Relaxed structures from a DFT study of these cases:
- Al vacancy in Ni2Al3 (P-3m1)
- Al on Ni's site in Ni2Al3 (P-3m1)
- Ni on Al's site in Ni2Al3 (P-3m1)
- interstitial Al in Ni2Al3 (P-3m1)
- interstitial Ni in Ni2Al3 (P-3m1)
- Ni vacancy in Ni2Al3 (P-3m1)

They can include metastable forms and reference structures, such as a clean host or a free molecule. Learned potentials proposed many of the starting structures, and made any amorphous part.

A periodic cell (Al82Ni53), relaxed in r2SCAN:
135
Lattice="-6.009 -10.4079 0 -12.018 0 0 0 0 -14.5993" pbc="T T T"
Ni -14.024 -8.093 -13.882
Ni -10.013 -8.093 -13.882
Ni -6.01 -8.094 -13.889
Ni -12.019 -4.625 -13.919
Ni -8.013 -4.628 -13.882
Ni -4.006 -4.628 -13.882
Ni -10.018 -1.154 -13.882
Ni -6.01 -1.156 -13.899
Ni -2.001 -1.154 -13.882
Al -16.035 -9.245 -12.898
Al -12.019 -9.25 -12.895
Al -8.002 -9.245 -12.898
Al -14.043 -5.794 -12.89
Al -9.995 -5.794 -12.89
Al -6.01 -5.793 -12.898
Al -12.019 -2.288 -12.89
Al -8.013 -2.312 -12.895
Al -4.006 -2.312 -12.895
Al -12.019 -4.625 -11.581
Al -14.04 -8.12 -11.451
Al -9.997 -8.12 -11.451
Al -7.981 -4.628 -11.45
Al -4.038 -4.628 -11.45
Al -6.01 -1.156 -11.465
Al -10.003 -1.127 -11.45
Al -2.017 -1.127 -11.45
Al -6.01 -8.094 -11.448
Ni -12.019 -9.301 -10.46
Ni -7.969 -2.287 -10.46
Ni -4.051 -2.287 -10.46
Ni -16.026 -9.25 -10.45
Ni -8.011 -9.25 -10.45
Ni -6.01 -5.783 -10.45
Ni -13.961 -5.747 -10.393
Ni -10.076 -5.747 -10.393
Ni -12.019 -2.382 -10.393
Al -12.019 -7.065 -9.876
Al -9.906 -3.405 -9.876
Al -2.114 -3.405 -9.876
Al -6.01 -10.403 -9.76
Al -8.009 -6.94 -9.76
Al -4.01 -6.94 -9.76
Al -14.027 -10.404 -9.714
Al -10.011 -10.404 -9.714
Al -6.01 -3.474 -9.714
Al -12.019 -4.625 -9.07
Ni -14.026 -8.093 -9.019
Ni -10.011 -8.093 -9.019
Ni -6.01 -8.094 -9.022
Ni -8.012 -4.629 -9.019
Ni -4.008 -4.629 -9.019
Ni -10.019 -1.153 -9.019
Ni -6.01 -1.156 -9.025
Ni -2 -1.153 -9.019
Al -12.019 -9.255 -8.024
Al -16.034 -9.245 -8.021
Al -8.003 -9.245 -8.021
Al -14.157 -5.86 -7.971
Al -9.88 -5.86 -7.971
Al -6.01 -5.792 -8.021
Al -8.009 -2.31 -8.024
Al -4.01 -2.31 -8.024
Al -12.019 -2.156 -7.971
Al -14.015 -8.132 -6.562
Al -10.022 -8.132 -6.562
Al -6.01 -8.094 -6.573
Al -7.983 -4.6 -6.562
Al -4.036 -4.6 -6.562
Al -6.01 -1.156 -6.575
Al -9.98 -1.143 -6.562
Al -2.04 -1.143 -6.562
Al -12.019 -4.625 -6.494
Ni -16.024 -9.251 -5.574
Ni -12.019 -9.255 -5.575
Ni -8.013 -9.251 -5.574
Ni -14.022 -5.781 -5.576
Ni -10.016 -5.781 -5.576
Ni -6.01 -5.781 -5.574
Ni -12.019 -2.312 -5.576
Ni -8.009 -2.31 -5.575
Ni -4.011 -2.31 -5.575
Al -8.013 -6.938 -4.869
Al -4.007 -6.938 -4.869
Al -0.001 0.001 -4.869
Al -12.019 -6.944 -4.848
Al -10.011 -3.466 -4.848
Al -6.01 -3.467 -4.844
Al -2.009 -3.466 -4.848
Al -8.011 0 -4.844
Al -4.008 0 -4.844
Ni -6.01 -8.094 -4.154
Ni -6.01 -1.156 -4.15
Ni -14.022 -8.093 -4.149
Ni -10.015 -8.093 -4.149
Ni -12.019 -4.625 -4.126
Ni -8.014 -4.626 -4.149
Ni -4.006 -4.626 -4.149
Ni -10.017 -1.156 -4.149
Ni -2.002 -1.156 -4.149
Al -16.028 -9.249 -3.153
Al -12.019 -9.25 -3.15
Al -8.01 -9.249 -3.153
Al -6.01 -5.785 -3.153
Al -8.014 -2.313 -3.15
Al -4.006 -2.313 -3.15
Al -14.027 -5.784 -3.15
Al -10.011 -5.784 -3.15
Al -12.019 -2.307 -3.15
Al -14.022 -8.095 -1.708
Al -10.016 -8.095 -1.708
Al -6.01 -8.094 -1.712
Al -12.019 -4.625 -1.714
Al -8.012 -4.625 -1.708
Al -4.007 -4.625 -1.708
Al -10.015 -1.155 -1.708
Al -6.01 -1.156 -1.712
Al -2.004 -1.155 -1.708
Ni -16.024 -9.251 -0.713
Ni -8.013 -9.251 -0.713
Ni -12.019 -9.25 -0.712
Ni -14.024 -5.782 -0.712
Ni -10.014 -5.782 -0.712
Ni -6.01 -5.781 -0.713
Ni -12.019 -2.31 -0.712
Ni -8.014 -2.313 -0.712
Ni -4.006 -2.313 -0.711
Al -14.023 -10.407 -0.001
Al -10.015 -10.407 -0.001
Al -6.01 -10.406 -0.012
Al -12.019 -6.94 -0.001
Al -8.012 -6.939 -0.012
Al -4.008 -6.939 -0.012
Al -10.014 -3.468 -0.001
Al -6.01 -3.47 -0.001
Al -2.005 -3.468 -0.001

A periodic cell (Al80Ni55), relaxed in r2SCAN:
135
Lattice="-6.009 -10.4079 0 -12.018 0 0 0 0 -14.5993" pbc="T T T"
Ni -14.023 -8.095 -13.886
Ni -10.015 -8.094 -13.886
Ni -6.01 -8.093 -13.886
Ni -12.019 -4.624 -13.889
Ni -8.012 -4.623 -13.886
Ni -4.009 -4.623 -13.886
Ni -10.015 -1.153 -13.886
Ni -6.01 -1.154 -13.891
Ni -2.005 -1.153 -13.886
Al -16.026 -9.249 -12.886
Al -12.019 -9.247 -12.887
Al -8.012 -9.249 -12.886
Al -14.025 -5.782 -12.885
Al -10.013 -5.782 -12.885
Al -6.01 -5.781 -12.886
Al -12.019 -2.307 -12.885
Al -8.015 -2.312 -12.887
Al -4.005 -2.312 -12.887
Al -12.019 -4.624 -11.462
Al -14.028 -8.092 -11.44
Al -10.01 -8.092 -11.44
Al -6.01 -8.093 -11.438
Al -8.01 -4.629 -11.44
Al -4.01 -4.629 -11.44
Al -6.01 -1.154 -11.444
Al -10.02 -1.149 -11.44
Al -2.001 -1.149 -11.44
Ni -12.019 -9.256 -10.446
Ni -16.028 -9.248 -10.44
Ni -8.01 -9.248 -10.44
Ni -14.029 -5.784 -10.44
Ni -10.009 -5.784 -10.44
Ni -6.01 -5.784 -10.44
Ni -12.019 -2.303 -10.44
Ni -8.008 -2.308 -10.446
Ni -4.012 -2.308 -10.446
Al -12.019 -6.941 -9.757
Al -10.012 -3.465 -9.757
Al -2.007 -3.465 -9.757
Al -14.026 -10.403 -9.724
Al -10.012 -10.403 -9.724
Al -16.016 -6.931 -9.701
Al -8.022 -6.931 -9.701
Al -6.01 -3.472 -9.724
Al -12.019 -0.009 -9.701
Ni -12.019 -4.624 -9.092
Ni -14.016 -8.084 -9.015
Ni -10.022 -8.084 -9.015
Ni -6.01 -8.093 -9.018
Ni -8.024 -4.624 -9.015
Ni -3.996 -4.624 -9.015
Ni -10.021 -1.164 -9.015
Ni -6.01 -1.154 -9.019
Ni -1.999 -1.164 -9.015
Al -16.023 -9.251 -8.021
Al -8.015 -9.251 -8.021
Al -12.019 -9.24 -8.017
Al -6.01 -5.778 -8.021
Al -13.892 -5.705 -7.971
Al -10.146 -5.705 -7.971
Al -12.019 -2.461 -7.971
Al -8.021 -2.315 -8.017
Al -3.999 -2.315 -8.017
Al -14.038 -8.087 -6.584
Al -10 -8.087 -6.584
Al -6.01 -8.093 -6.577
Ni -12.019 -4.623 -6.589
Al -8.011 -4.641 -6.584
Al -4.01 -4.641 -6.585
Al -6.01 -1.154 -6.58
Al -10.03 -1.144 -6.584
Al -1.991 -1.144 -6.584
Ni -16.028 -9.248 -5.58
Ni -12.019 -9.245 -5.58
Ni -8.01 -9.248 -5.58
Ni -14.04 -5.79 -5.561
Ni -9.998 -5.79 -5.561
Ni -6.01 -5.784 -5.58
Ni -12.019 -2.29 -5.561
Ni -8.017 -2.313 -5.58
Ni -4.003 -2.313 -5.58
Al -12.019 -6.894 -4.985
Al -13.985 -3.488 -4.985
Al -10.053 -3.488 -4.985
Al -14.022 -10.406 -4.868
Al -10.016 -10.406 -4.868
Al -8.015 -6.935 -4.856
Al -4.005 -6.935 -4.856
Al -6.01 -3.467 -4.868
Al -0.001 0 -4.856
Ni -14.012 -8.089 -4.158
Ni -10.026 -8.089 -4.158
Ni -6.01 -8.093 -4.153
Ni -8.021 -4.617 -4.158
Ni -3.999 -4.617 -4.158
Ni -10.014 -1.165 -4.158
Ni -6.01 -1.154 -4.157
Ni -2.006 -1.165 -4.158
Ni -12.019 -4.624 -4.146
Al -16.02 -9.252 -3.158
Al -8.018 -9.252 -3.158
Al -12.019 -9.234 -3.162
Al -14.007 -5.772 -3.152
Al -10.031 -5.771 -3.152
Al -6.01 -5.774 -3.158
Al -12.019 -2.328 -3.152
Al -8.026 -2.318 -3.162
Al -3.994 -2.318 -3.162
Al -14.023 -8.089 -1.714
Al -10.015 -8.089 -1.714
Al -6.01 -8.093 -1.713
Al -12.019 -4.624 -1.712
Al -8.016 -4.626 -1.714
Al -4.004 -4.626 -1.714
Al -10.02 -1.156 -1.714
Al -6.01 -1.154 -1.721
Al -2 -1.156 -1.714
Ni -16.026 -9.249 -0.713
Ni -12.019 -9.248 -0.714
Ni -8.012 -9.249 -0.713
Ni -14.024 -5.781 -0.709
Ni -10.014 -5.781 -0.709
Ni -6.01 -5.781 -0.713
Ni -12.019 -2.309 -0.709
Ni -8.014 -2.311 -0.714
Ni -4.006 -2.311 -0.714
Al -14.022 -10.406 -0.003
Al -10.016 -10.406 -0.003
Al -6.01 -10.406 -0.001
Al -12.019 -6.935 0
Al -8.014 -6.936 -0.001
Al -4.007 -6.936 -0.001
Al -10.017 -3.468 0
Al -6.01 -3.467 -0.003
Al -2.003 -3.468 0

A periodic cell (Al80Ni55), relaxed in r2SCAN:
135
Lattice="-6.009 -10.4079 0 -12.018 0 0 0 0 -14.5993" pbc="T T T"
Al -12.018 -6.939 -14.597
Al 0 0 -14.573
Ni -14.015 -8.092 -13.881
Ni -10.02 -8.092 -13.881
Ni -6.009 -8.094 -13.884
Ni -12.018 -4.632 -13.881
Ni -8.008 -4.623 -13.891
Ni -4.01 -4.623 -13.891
Ni -10.014 -1.157 -13.884
Ni -6.009 -1.161 -13.891
Ni -2.004 -1.157 -13.884
Al -12.018 -9.268 -12.895
Al -15.998 -9.236 -12.874
Al -8.038 -9.236 -12.874
Al -14.035 -5.774 -12.895
Al -10 -5.774 -12.895
Al -6.009 -5.781 -12.885
Al -12.018 -2.343 -12.874
Al -8.011 -2.313 -12.885
Al -4.007 -2.313 -12.885
Al -6.009 -8.1 -11.445
Al -13.941 -8.049 -11.418
Al -10.094 -8.049 -11.418
Al -12.018 -4.717 -11.418
Al -8.018 -4.629 -11.441
Al -3.999 -4.63 -11.441
Al -10.019 -1.154 -11.445
Al -1.998 -1.154 -11.445
Al -6.009 -1.149 -11.441
Ni -12.018 -9.258 -10.45
Ni -14.027 -5.779 -10.45
Ni -10.009 -5.779 -10.45
Ni -16.021 -9.25 -10.447
Ni -8.015 -9.25 -10.447
Ni -6.009 -5.78 -10.446
Ni -12.018 -2.316 -10.447
Ni -8.01 -2.314 -10.446
Ni -4.008 -2.314 -10.446
Al -14.02 -10.407 -9.733
Al -10.015 -10.407 -9.733
Al -16.022 -6.939 -9.733
Ni -12.018 -6.939 -9.732
Al -8.013 -6.939 -9.733
Al -14.02 -3.47 -9.733
Al -10.015 -3.47 -9.733
Al -6.009 -3.469 -9.735
Al 0 0 -9.732
Ni -14.027 -8.098 -9.016
Ni -10.009 -8.098 -9.016
Ni -6.009 -8.097 -9.02
Ni -12.018 -4.619 -9.016
Ni -8.015 -4.627 -9.019
Ni -4.003 -4.627 -9.019
Ni -10.017 -1.155 -9.02
Ni -6.009 -1.153 -9.019
Ni -2.001 -1.155 -9.02
Al -16.017 -9.248 -8.025
Al -12.018 -9.16 -8.048
Al -8.018 -9.248 -8.025
Al -13.942 -5.828 -8.048
Al -10.094 -5.828 -8.048
Al -6.009 -5.777 -8.021
Al -12.018 -2.32 -8.025
Al -8.008 -2.315 -8.021
Al -4.01 -2.315 -8.021
Al -14.035 -8.103 -6.571
Al -10 -8.103 -6.571
Al -6.009 -8.096 -6.58
Al -12.018 -4.609 -6.571
Al -8.038 -4.641 -6.592
Al -3.98 -4.641 -6.592
Al -10.016 -1.156 -6.581
Al -2.002 -1.156 -6.581
Al -6.009 -1.127 -6.592
Ni -16.028 -9.254 -5.575
Ni -8.008 -9.254 -5.575
Ni -12.018 -9.245 -5.585
Ni -14.016 -5.785 -5.585
Ni -10.02 -5.785 -5.585
Ni -6.009 -5.783 -5.582
Ni -12.018 -2.308 -5.575
Ni -8.013 -2.312 -5.582
Ni -4.005 -2.312 -5.582
Al -12.018 -6.939 -4.869
Al -8.012 -6.939 -4.866
Al -4.006 -6.939 -4.866
Al -10.015 -3.469 -4.866
Al -6.009 -3.469 -4.893
Al -2.003 -3.469 -4.866
Al -8.012 0 -4.866
Al -4.006 0 -4.866
Al 0 0 -4.863
Ni -14.022 -8.095 -4.151
Ni -10.014 -8.095 -4.151
Ni -6.009 -8.095 -4.152
Ni -12.018 -4.625 -4.151
Ni -8.011 -4.625 -4.161
Ni -4.007 -4.625 -4.161
Ni -10.015 -1.156 -4.152
Ni -6.009 -1.157 -4.161
Ni -2.003 -1.156 -4.152
Al -16.022 -9.25 -3.151
Al -8.014 -9.25 -3.151
Al -12.018 -9.249 -3.158
Al -14.019 -5.783 -3.158
Al -10.017 -5.783 -3.158
Al -6.009 -5.781 -3.158
Al -12.018 -2.315 -3.151
Al -8.011 -2.313 -3.158
Al -4.007 -2.313 -3.158
Al -14.019 -8.094 -1.708
Al -10.017 -8.094 -1.708
Al -6.009 -8.096 -1.708
Al -12.018 -4.628 -1.708
Al -8.014 -4.627 -1.715
Al -4.004 -4.627 -1.715
Al -10.016 -1.156 -1.708
Al -6.009 -1.154 -1.715
Al -2.002 -1.156 -1.708
Ni -16.025 -9.252 -0.705
Ni -12.018 -9.253 -0.716
Ni -8.011 -9.252 -0.705
Ni -14.022 -5.781 -0.716
Ni -10.014 -5.781 -0.716
Ni -6.009 -5.782 -0.715
Ni -12.018 -2.312 -0.705
Ni -8.012 -2.313 -0.715
Ni -4.006 -2.313 -0.715
Al -8.012 -6.938 -0.001
Al -4.006 -6.938 -0.001
Al -10.015 -3.47 -0.001
Al -6.009 -3.469 -0.003
Al -2.003 -3.47 -0.001
Al -8.011 0 -0.001
Al -4.006 0 -0.001

A periodic cell (Al82Ni54), relaxed in r2SCAN:
136
Lattice="-6.009 -10.4079 0 -12.018 0 0 0 0 -14.5993" pbc="T T T"
Ni -6.01 -8.096 -13.891
Ni -7.997 -4.616 -13.897
Ni -4.023 -4.616 -13.897
Ni -10.017 -1.155 -13.891
Ni -6.01 -1.175 -13.897
Ni -2.002 -1.155 -13.891
Ni -13.946 -8.051 -13.844
Ni -10.091 -8.051 -13.844
Ni -12.019 -4.713 -13.844
Al -12.019 -9.407 -12.916
Al -16.057 -9.27 -12.906
Al -7.981 -9.27 -12.906
Al -6.01 -5.787 -12.892
Al -14.157 -5.704 -12.916
Al -9.881 -5.704 -12.916
Al -12.019 -2.276 -12.906
Al -8.018 -2.31 -12.892
Al -4.002 -2.31 -12.892
Al -12.019 -6.939 -12.166
Al -14.157 -8.173 -11.417
Al -9.881 -8.173 -11.417
Al -6.01 -8.089 -11.441
Al -7.981 -4.607 -11.427
Al -4.039 -4.607 -11.427
Al -12.019 -4.469 -11.417
Al -10.011 -1.159 -11.441
Al -6.01 -1.193 -11.427
Al -2.009 -1.159 -11.441
Ni -12.019 -9.164 -10.489
Ni -13.946 -5.825 -10.489
Ni -10.091 -5.825 -10.489
Ni -16.041 -9.26 -10.436
Ni -7.997 -9.26 -10.436
Ni -6.01 -5.78 -10.442
Ni -12.019 -2.294 -10.436
Ni -8.012 -2.313 -10.442
Ni -4.008 -2.313 -10.442
Al -8.014 -6.929 -9.721
Al -4.005 -6.929 -9.72
Al -10.009 -3.475 -9.72
Al -6.01 -3.469 -9.712
Al -2.011 -3.475 -9.72
Al -8.004 -0.003 -9.721
Al -4.015 -0.003 -9.721
Al -0.001 0 -9.714
Al -12.019 -6.938 -9.463
Ni -14.035 -8.102 -9.002
Ni -10.002 -8.102 -9.002
Ni -6.01 -8.096 -9.02
Ni -12.019 -4.61 -9.002
Ni -8.012 -4.625 -9.018
Ni -4.007 -4.625 -9.018
Ni -10.017 -1.155 -9.02
Ni -6.01 -1.157 -9.018
Ni -2.002 -1.155 -9.02
Al -16.029 -9.254 -8.011
Al -12.019 -9.287 -8.018
Al -8.008 -9.254 -8.011
Al -14.053 -5.764 -8.018
Al -9.985 -5.764 -8.018
Al -6.01 -5.791 -8.018
Al -12.019 -2.308 -8.011
Al -8.021 -2.308 -8.018
Al -3.999 -2.308 -8.018
Al -14.018 -8.092 -6.574
Al -10.02 -8.092 -6.574
Al -6.01 -8.095 -6.574
Al -12.019 -4.63 -6.574
Al -8.006 -4.621 -6.573
Al -4.014 -4.621 -6.573
Al -10.016 -1.156 -6.574
Al -6.01 -1.164 -6.573
Al -2.004 -1.156 -6.574
Ni -16.026 -9.252 -5.577
Ni -12.019 -9.253 -5.578
Ni -8.012 -9.252 -5.577
Ni -14.024 -5.781 -5.578
Ni -10.014 -5.781 -5.578
Ni -6.01 -5.781 -5.581
Ni -12.019 -2.312 -5.577
Ni -8.012 -2.313 -5.581
Ni -4.007 -2.313 -5.581
Al -12.019 -6.938 -4.867
Al -8.012 -6.938 -4.867
Al -4.007 -6.938 -4.867
Al -10.016 -3.469 -4.867
Al -6.01 -3.469 -4.86
Al -2.004 -3.469 -4.867
Al -8.013 0 -4.867
Al -4.007 0 -4.867
Al -0.001 0 -4.874
Ni -14.024 -8.096 -4.156
Ni -10.014 -8.096 -4.156
Ni -6.01 -8.095 -4.152
Ni -12.019 -4.623 -4.156
Ni -8.012 -4.625 -4.157
Ni -4.008 -4.625 -4.157
Ni -10.016 -1.156 -4.152
Ni -6.01 -1.157 -4.157
Ni -2.003 -1.156 -4.152
Al -16.032 -9.255 -3.161
Al -8.006 -9.255 -3.161
Al -12.019 -9.246 -3.159
Al -14.018 -5.784 -3.159
Al -10.02 -5.784 -3.159
Al -6.01 -5.782 -3.159
Al -12.019 -2.304 -3.161
Al -8.013 -2.313 -3.159
Al -4.007 -2.313 -3.159
Al -14.053 -8.113 -1.716
Al -9.985 -8.113 -1.716
Al -6.01 -8.086 -1.715
Al -12.019 -4.59 -1.716
Al -8.008 -4.623 -1.722
Al -4.011 -4.623 -1.722
Al -10.008 -1.161 -1.715
Al -6.01 -1.161 -1.722
Al -2.012 -1.161 -1.715
Ni -16.025 -9.252 -0.716
Ni -12.019 -9.267 -0.731
Ni -8.012 -9.252 -0.716
Ni -14.035 -5.774 -0.731
Ni -10.002 -5.774 -0.731
Ni -6.01 -5.78 -0.713
Ni -12.019 -2.312 -0.716
Ni -8.012 -2.313 -0.713
Ni -4.008 -2.313 -0.713
Al -12.019 -6.938 -0.27
Al -14.029 -10.402 -0.013
Al -10.009 -10.402 -0.013
Al -16.023 -6.947 -0.013
Al -8.014 -6.947 -0.013
Al -14.013 -3.466 -0.013
Al -10.024 -3.466 -0.013
Al -6.01 -3.469 -0.02
Al -0.001 0 -0.022
